Relaxed structures from a DFT study of an O vacancy near the interface of amorphous HfO2 on amorphous In3GaZn2O8

They can include metastable forms and reference structures, such as a clean host or a free molecule. Learned potentials proposed many of the starting structures, and made any amorphous part.

A periodic cell (Ga20Hf80In60O319Zn40, charge +2), relaxed in HSE06:
519
Lattice="11 11 0 -11 11 0 0 0 26.6804" pbc="T T T"
In 1.775 9.233 0.249
O 4.374 5.773 0.301
In -9.272 9.29 0.281
O 4.332 16.823 0.323
O 5.017 11.173 0.44
O -5.955 11.06 0.548
Zn -3.758 18.099 0.57
O -7.52 8.323 0.731
Ga 0.779 4.074 0.751
O 3.584 8.295 0.821
Ga 0.85 15.087 0.757
In -1.372 1.834 0.946
O -0.515 5.398 0.948
In -1.353 12.841 0.942
O -0.469 16.416 0.918
O 0.54 7.706 1.056
Zn 5.042 12.982 1.113
O 0.456 18.803 1.138
Zn -5.948 12.899 1.15
O -3.905 16.271 1.32
O -3.965 5.351 1.433
Zn -4.077 7.442 1.438
O 7.318 9.79 1.438
O -3.566 9.689 1.466
O -2.098 7.389 1.575
O -2.114 18.387 1.555
In 5.009 9.616 1.747
In -1.401 9.441 1.792
In -1.439 20.424 1.789
O 0.591 2.604 1.929
O 0.692 10.182 1.858
In 1.897 11.93 1.895
O 0.602 13.581 1.896
O 0.678 21.235 1.919
O 1.913 5.049 1.975
In 3.494 6.488 1.971
In -6.161 9.545 1.968
In -9.109 11.965 1.964
O 1.94 16.071 1.987
In 3.658 17.551 2.11
Zn -3.789 11.443 2.285
In -2.116 5.281 2.373
Ga 0.691 6.461 2.426
Zn 7.216 11.477 2.389
O 3.54 13.146 2.438
Zn -5.031 15.204 2.419
In -2.085 16.281 2.359
Ga 0.735 17.468 2.427
O -1.77 11.444 2.486
O 9.222 11.427 2.469
O -7.437 13.199 2.475
O 6.422 13.308 2.549
O -4.558 13.364 2.517
Zn 5.951 15.174 2.455
O -1.836 3.216 2.779
O -5.623 7.654 2.761
O 3.132 10.37 2.811
O -1.818 14.226 2.774
O -7.906 10.438 2.938
Zn 3.014 3.851 3.269
O 4.678 5.3 3.33
O 2.126 7.345 3.276
Zn 3.033 14.82 3.282
O 2.115 18.374 3.288
O 4.599 16.057 3.442
O 5.716 10.614 3.503
O -5.238 10.753 3.535
O -0.522 5.983 3.685
In 1.545 9.264 3.665
O -0.549 17.03 3.657
In 1.494 20.263 3.688
Zn 4.156 11.778 3.817
O -0.743 9.1 3.869
Zn -6.814 11.85 3.891
O -0.843 20.113 3.876
In 0.003 3.348 4.023
Zn -3.227 13.437 3.981
Zn 7.764 13.497 4.002
In 0.02 14.3 3.998
O 0.64 1.279 4.319
O -3.12 5.63 4.251
O 0.668 12.237 4.295
O -3.141 16.579 4.274
In -1.072 11.105 4.536
In 9.897 11.136 4.521
O 7.042 8.059 4.591
In -1.89 18.405 4.617
O 1.865 4.041 4.744
In -5.26 6.598 4.675
In -1.79 7.409 4.681
O -3.745 8.115 4.846
O 1.845 14.979 4.76
In 5.736 6.438 4.851
O -3.003 11.67 4.944
O 7.931 11.655 4.899
In -4.404 9.947 5.314
In 6.571 9.899 5.31
O -7.564 12.328 5.541
O 3.454 12.253 5.489
O -1.21 3.668 5.639
O -1.172 14.631 5.641
O 3.817 6.866 5.697
O -9.228 9.303 5.74
O 1.823 9.258 5.715
O -3.934 14.071 5.703
O 7.066 14.093 5.716
O 3.799 17.914 5.668
Ga -2.928 4.666 5.873
Ga -2.858 15.589 5.884
In 2.594 16.255 6.223
In 2.573 5.218 6.293
O -6.312 9.715 6.28
O 4.707 9.67 6.315
In -9.507 12.037 6.272
In 1.516 12.087 6.259
O -4.696 5.525 6.356
Ga 3.312 8.445 6.52
Ga -7.701 8.475 6.505
O -0.362 11.002 6.532
O 10.577 11.004 6.519
O -4.632 16.447 6.474
O -1.254 18.919 6.509
O -1.118 7.901 6.559
Ga -6.767 11.395 6.939
Ga 4.236 11.37 6.92
Zn 5.5 14.581 6.896
Zn 0.305 9.141 6.979
In -3.379 12.391 6.971
In 7.597 12.383 6.953
Zn -5.478 14.541 6.973
Zn 0.212 20.13 6.95
O -3.594 10.333 7.198
O 7.406 10.303 7.167
O -5.441 12.544 7.42
O 5.546 12.54 7.391
O 3.853 4.269 7.543
O -2.194 5.288 7.465
O 0.986 5.47 7.516
O 3.823 15.249 7.495
O -2.154 16.253 7.472
O 1.008 16.502 7.476
In -0.456 3.926 7.679
In -0.403 14.938 7.686
O 0.826 2.203 7.918
O -8.294 11.239 7.918
O 2.713 11.236 7.904
O 0.853 13.217 7.92
Ga -1.874 17.997 7.942
Ga -1.86 7.02 7.954
O -1.947 2.276 8.058
O -1.92 13.283 8.071
Zn -4.654 6.047 8.18
O 2.782 8.075 8.239
O 2.796 19.093 8.233
Zn -4.634 16.993 8.286
In -0.701 11.546 8.579
In 10.276 11.551 8.577
O -3.47 7.535 8.745
O -3.475 18.518 8.748
O 6.32 15.066 8.806
O 0.433 20.726 8.83
O 0.465 9.733 8.863
O -4.679 15.029 8.88
Zn 1.452 6.693 9.006
Zn 1.467 17.705 8.976
In -3.977 9.641 9.095
In 7.014 9.62 9.082
O -0.6 6.992 9.3
O -0.605 17.997 9.275
Zn 5.408 12.296 9.417
Zn -8.894 12.896 9.364
Zn 2.121 12.907 9.372
In -8.425 9.745 9.535
In 2.596 9.75 9.537
Zn -5.574 12.298 9.452
In 4.287 4.433 9.618
O -5.993 10.366 9.572
O 5.01 10.36 9.56
In 4.292 15.45 9.55
O -1.968 10.015 9.735
O 9.01 10.019 9.726
O -3.702 12.213 9.722
O 7.279 12.226 9.703
In -3.001 3.336 9.75
O -0.986 4.201 9.794
O -5.74 6.398 9.835
In -2.964 14.318 9.765
O -0.961 15.206 9.802
O 5.259 6.385 9.889
O -7.036 13.414 9.887
O 3.977 13.436 9.881
O 2.647 16.644 10.247
O 2.639 5.641 10.268
Ga -0.511 8.775 10.268
Ga -0.522 19.777 10.252
O -0.6 1.17 10.526
O -0.578 12.178 10.524
O 1.315 8.024 10.72
O -8.715 11.412 10.74
O 2.31 11.422 10.739
O 1.308 19.033 10.694
Ga -1.216 5.876 10.785
Ga -1.206 16.881 10.779
In -4.003 7.033 10.993
In 7.001 7.035 11.041
In 3.774 18.158 11.142
O 1.636 2.939 11.189
O -3.004 5.244 11.165
In 3.758 7.158 11.171
O -4.365 9.05 11.162
O 6.635 9.052 11.159
In 8.492 11.557 11.246
O 1.647 13.944 11.187
O -2.991 16.248 11.172
O -1.845 7.639 11.332
In -2.474 11.551 11.257
O -1.839 18.643 11.325
O -7.442 9.123 11.542
O 3.564 9.131 11.538
Ga -5.85 10.105 11.536
Ga 5.155 10.109 11.536
In -0.409 3.002 11.581
In -0.39 14.008 11.593
O -2.509 2.679 11.766
O -2.488 13.677 11.778
Zn -10.265 11.364 11.857
Zn 0.757 11.364 11.855
In -7.461 12.888 11.921
In 3.559 12.905 11.922
O 4.04 4.055 12.09
In 2.014 4.758 12.118
O -0.213 9.672 12.091
O 4.041 15.056 12.098
In 2.026 15.767 12.105
O -0.212 20.667 12.081
O -0.141 5.204 12.172
O -5.591 11.864 12.211
O 5.422 11.866 12.207
O -0.131 16.215 12.169
O -5.597 6.737 12.548
O 5.397 6.738 12.572
In 1.304 8.309 12.796
In 1.316 19.307 12.777
Zn -2.957 4.191 12.907
Zn -2.954 15.189 12.911
O -2.951 10.68 13.029
O 8.053 10.681 13.028
In -1.892 8.78 13.086
In -1.878 19.782 13.087
O -0.174 1.512 13.165
O 2.591 6.583 13.171
O -0.172 12.502 13.161
O 2.594 17.585 13.159
Ga 4.968 5.075 13.272
Ga 4.969 16.083 13.268
O -8.385 11.996 13.569
O 2.618 11.998 13.562
O -5.799 9.848 13.675
O 5.202 9.851 13.67
O -4.613 15.079 13.799
O 6.388 15.087 13.799
O -0.311 7.474 13.863
O 1.233 14.925 13.949
O -0.302 18.475 13.858
O 1.239 3.929 13.966
Zn -5.134 8.04 13.984
Zn 5.873 8.048 13.993
O -3.278 7.73 14.103
O -3.271 18.721 14.087
Hf -4.643 11.41 14.205
Hf 6.362 11.412 14.206
Zn -7.627 10.357 14.333
Zn 3.376 10.36 14.329
O -1.81 4.588 14.421
Hf -0.034 5.568 14.378
O -1.812 15.592 14.426
Hf -0.034 16.566 14.372
O 2.228 19.762 14.648
Hf 1.196 2.024 14.693
O 2.228 8.761 14.66
Zn -1.211 11.743 14.704
Zn 9.791 11.738 14.706
Hf 1.197 13.028 14.684
O 4.314 5.292 15.006
O 4.316 16.301 15.003
O -5.79 12.924 15.101
O 5.214 12.927 15.092
Hf 3.138 6.99 15.345
Hf 3.129 17.996 15.342
O -10.503 10.958 15.4
O 0.494 10.96 15.396
O -2.927 11.468 15.383
O 8.076 11.46 15.388
Zn -2.712 6.715 15.576
Zn -2.712 17.713 15.572
O -0.548 2.447 15.671
O -6.113 7.977 15.679
O 4.891 7.976 15.679
O -0.547 13.455 15.665
O 1.485 5.923 15.828
Hf -5.174 14.896 15.773
Hf 5.823 14.904 15.77
O 1.483 16.907 15.818
O -5.127 10.771 16.191
O 5.866 10.767 16.179
O -8.528 13.377 16.239
O 2.469 13.383 16.229
O -0.994 5.95 16.257
O -7.873 10.715 16.292
O 3.123 10.721 16.285
O -0.995 16.95 16.26
Hf -1.744 3.865 16.441
O -4.05 5.455 16.392
O -3.516 13.813 16.397
O 7.485 13.815 16.391
O -4.046 16.45 16.395
Hf -1.744 14.866 16.45
Hf -9.623 9.742 16.68
Hf 1.375 9.743 16.666
Hf -6.656 12.212 16.847
Hf 4.344 12.218 16.836
O -3.36 7.946 17.066
O 7.644 7.944 17.065
Hf -5.189 8.939 17.2
Hf 5.818 8.944 17.199
O 2.504 7.833 17.285
Hf -3.216 11.923 17.311
Hf 7.787 11.93 17.313
O 4.667 14.403 17.341
O 2.478 18.831 17.261
O -0.198 8.297 17.378
O -6.325 14.403 17.351
O -0.203 19.3 17.382
O 0.146 4.128 17.605
Hf 0.643 6.424 17.646
O 0.137 15.126 17.612
Hf 0.646 17.425 17.634
O -1.529 10.695 17.662
O 9.473 10.7 17.672
Hf 2.023 3.327 17.912
Hf 2.019 14.327 17.904
O -1.744 2.096 18.24
O -2.361 4.668 18.222
O -1.744 13.093 18.233
O -2.371 15.662 18.244
Hf -1.957 8.82 18.338
O -5.052 12.279 18.331
O 5.944 12.279 18.316
Hf -1.955 19.824 18.34
Hf -3.918 6.032 18.352
O -5.688 7.405 18.442
O 5.31 7.4 18.429
Hf -3.924 17.033 18.354
O -6.502 9.909 18.534
O 4.497 9.905 18.529
O -3.775 10.032 18.529
O 7.223 10.035 18.519
O -9.706 10.686 18.481
O 1.296 10.677 18.47
O 2.189 5.195 18.721
O -7.628 12.904 18.686
O 3.367 12.903 18.672
O 2.184 16.195 18.708
O 0.908 2.151 19.132
O 0.907 13.141 19.119
Hf -0.509 0.585 19.226
Hf -0.507 11.579 19.211
Hf 3.605 8.158 19.35
O 5.986 15.82 19.34
Hf -0.944 3.696 19.432
Hf -7.37 8.165 19.402
Hf -5.752 14.006 19.434
Hf 5.24 14.008 19.432
Hf -0.945 14.691 19.439
O -5.02 15.829 19.358
O -0.306 5.893 19.515
O -2.646 7.203 19.495
O -0.306 16.904 19.513
O -2.651 18.204 19.5
O 1.498 7.734 19.751
O 1.521 18.747 19.767
O -0.981 9.502 19.999
Hf -5.099 10.709 20.031
Hf 5.906 10.717 20.023
O -0.977 20.502 20.002
Hf -8.5 11.697 20.09
Hf 2.508 11.685 20.07
O -4.163 13.462 20.512
O 6.832 13.453 20.492
Hf 1.536 5.798 20.636
Hf 1.54 16.797 20.625
O -1.162 1.965 20.701
O -2.272 4.526 20.735
O 3.63 6.597 20.654
O 2.729 9.719 20.731
O -6.476 12.054 20.735
O 4.524 12.057 20.716
O -1.161 12.948 20.687
O 3.635 17.571 20.655
O -8.279 9.742 20.761
O -2.244 15.524 20.789
O -5.932 9.05 20.922
O 5.095 9.051 20.914
O 0.497 4.012 21.04
O -10.36 11.213 21.006
O 0.65 11.2 20.993
O 0.502 15 21.029
Hf -1.689 6.367 21.132
O -6.694 14.699 21.149
O 4.31 14.712 21.149
Hf -1.685 17.38 21.129
Hf 0.714 9.094 21.182
Hf 0.713 20.101 21.191
O -3.681 10.661 21.398
O 7.34 10.677 21.373
O -8.69 12.946 21.726
O 2.311 12.936 21.696
O 0.121 6.993 21.896
O 0.114 18.005 21.887
Hf 0.331 13.145 22.05
Hf -3.52 14.503 21.992
Hf 7.474 14.517 21.966
Hf 0.324 2.174 22.07
O -2.952 7.63 22.094
O -2.946 18.647 22.097
Hf 4.413 5.5 22.181
Hf 4.402 16.522 22.229
O -4.58 5.247 22.388
O -4.573 16.243 22.391
O 2.285 5.659 22.542
O 2.262 16.654 22.532
Hf -7.101 9.18 22.607
Hf 3.91 9.154 22.56
Hf -6.843 13.163 22.649
Hf 4.152 13.182 22.627
Hf -2.771 9.537 22.653
Hf 8.213 9.563 22.658
O 1.973 8.579 22.817
O -0.756 9.416 22.798
O 1.962 19.591 22.84
O -0.772 20.425 22.805
O -2.122 5.402 23.075
O 4.195 11.04 23.096
O -6.797 11.079 23.144
O 6.186 13.395 23.234
O -2.071 13.624 23.24
O -2.128 16.425 23.158
O -2.114 2.651 23.256
O -6.229 7.411 23.28
O 4.795 7.38 23.295
O -4.79 13.376 23.271
O 4.067 4.084 23.629
O 4.041 15.077 23.633
O 0.614 0.694 23.726
O 0.615 11.69 23.717
O 0.417 3.266 23.821
Hf -3.714 6.608 23.802
Hf 1.349 6.888 23.803
O 0.47 14.252 23.796
Hf -3.704 17.631 23.785
Hf 1.355 17.885 23.801
O -2.362 10.92 24.248
O -3.692 8.664 24.265
O 7.258 8.698 24.261
O 8.63 10.94 24.251
Hf -1.287 4.252 24.539
O 3.213 12.851 24.542
Hf -1.213 15.173 24.504
Hf -3.43 12.69 24.647
Hf 7.538 12.759 24.632
O -7.781 12.891 24.586
Hf -0.459 10.263 24.684
Hf -0.475 21.273 24.684
O -0.042 5.927 24.92
O 3.738 9.212 24.888
O -7.252 9.255 24.87
O -4.847 11.208 24.949
O 6.147 11.23 24.88
O -0.081 16.927 24.895
O 5.831 5.841 25.027
O -5.235 5.853 24.998
O 2.807 17.339 25.045
O 2.816 6.328 25.073
O 0.619 8.529 25.237
Hf 4.13 11.155 25.214
Hf 1.16 1.923 25.259
Hf -6.859 11.166 25.284
Hf 1.19 12.912 25.255
O 0.59 19.522 25.262
O -2.92 14.518 25.435
O -2.976 3.554 25.456
O -2.555 6.264 25.483
Hf 4.51 7.387 25.506
Hf 3.795 4.326 25.572
Hf -6.508 7.435 25.59
Hf 3.849 15.388 25.596
O -2.636 17.499 25.59
Hf 7.334 10.003 26.033
Hf -3.684 9.902 26.067
O -0.14 0.593 26.197
O -0.43 3.138 26.209
O -1.673 9.167 26.223
O -0.155 11.606 26.184
O -0.383 14.152 26.195
Zn -4.31 15.509 26.246
O -1.686 20.216 26.25
O 2.125 3.546 26.288
Zn -4.234 4.739 26.305
O 2.181 14.524 26.283
Hf -0.948 7.133 26.37
O -5.791 14.179 26.404
O 5.277 14.264 26.407
Hf -0.859 18.155 26.363
O -8.613 11.339 26.531
O 2.369 11.281 26.468
O -4.942 8.331 26.553
O 6.003 8.382 26.587
O -3.043 11.998 26.625
O 7.968 12.009 26.576
